Relaxed point defects in Sc3InN2 (P63/mmc)

Each is one defect in a periodic cell, named by the atoms that it adds and removes. Nearby atoms may have rearranged, and its site needn't be the most stable one. Unless it was free, the lattice is the bulk crystal's, which may come from another functional.

One interstitial C atom (CIn14N28Sc42), relaxed in r2SCAN with the lattice free:
85
Lattice="6.4724 5.6053 0 1.6181 -8.408 0 0 0 -20.1087" pbc="T T T"
N 1.62 -4.673 -18.787
N 4.858 -4.671 -18.786
N 3.239 -1.876 -18.786
N 6.469 -1.872 -18.786
N 1.619 0.93 -18.788
N 4.856 0.929 -18.787
N 6.472 3.733 -18.787
Sc 1.61 -6.537 -17.669
Sc 1.618 -0.949 -17.669
Sc 3.247 1.87 -17.669
Sc 6.473 1.865 -17.65
Sc 3.241 -3.743 -17.641
Sc 6.474 -3.736 -17.641
Sc 4.851 -0.94 -17.641
In 3.255 -5.54 -15.19
In 8.023 -2.825 -15.19
In 3.288 -0.054 -15.19
In 1.596 -2.839 -15.072
In 6.457 0.033 -15.072
In 4.895 2.795 -15.072
In 4.855 -2.806 -15.048
C 1.619 0.93 -13.973
Sc 1.689 -6.578 -12.539
Sc 6.444 -3.766 -12.505
Sc 3.23 -3.702 -12.505
Sc 4.892 -0.951 -12.505
Sc 1.614 -0.86 -12.539
Sc 3.172 1.822 -12.539
Sc 6.473 1.865 -12.522
N 1.626 -4.667 -11.38
N 4.841 -4.675 -11.377
N 3.245 -1.86 -11.377
N 6.48 -1.885 -11.377
N 4.859 0.921 -11.38
N 6.463 3.735 -11.38
N 1.619 0.93 -11.191
Sc 3.236 -5.612 -10.03
Sc 1.612 -2.796 -10.046
Sc 4.855 -2.806 -10.031
Sc 0.004 -0.003 -10.03
Sc 3.235 -0.001 -10.03
Sc 6.486 -0.002 -10.046
Sc 4.85 2.787 -10.046
N 1.614 -6.539 -8.679
N 3.239 -3.736 -8.689
N 6.468 -3.741 -8.689
N 1.618 -0.945 -8.679
N 4.859 -0.942 -8.689
N 3.243 1.867 -8.679
N 6.473 1.865 -8.703
Sc 1.618 -4.67 -7.559
Sc 4.855 -4.678 -7.553
Sc 3.234 -1.871 -7.553
Sc 6.476 -1.871 -7.553
Sc 4.86 0.929 -7.559
Sc 6.47 3.729 -7.559
Sc 1.619 0.93 -7.543
In 3.233 -5.606 -5.021
In 1.618 -2.806 -5.023
In 4.855 -2.806 -5.023
In 3.242 -0.001 -5.021
In 6.475 -0.003 -5.023
In 4.856 2.797 -5.023
In 6.473 5.596 -5.021
Sc 1.618 -4.676 -2.491
Sc 4.856 -4.674 -2.491
Sc 3.238 -1.873 -2.491
Sc 6.472 -1.872 -2.491
Sc 1.619 0.93 -2.492
Sc 4.855 0.932 -2.491
Sc 6.475 3.733 -2.491
N 1.619 -6.544 -1.354
N 3.237 -3.742 -1.353
N 6.475 -3.74 -1.353
N 1.62 -0.938 -1.354
N 4.854 -0.937 -1.353
N 3.236 1.866 -1.354
N 6.473 1.865 -1.353
Sc 3.238 -5.608 -0.019
Sc 1.621 -2.811 -0.017
Sc 4.855 -2.806 -0.012
Sc 3.238 -0.005 -0.019
Sc 6.469 -0.003 -0.017
Sc 4.859 2.803 -0.017
Sc 6.472 5.601 -0.019
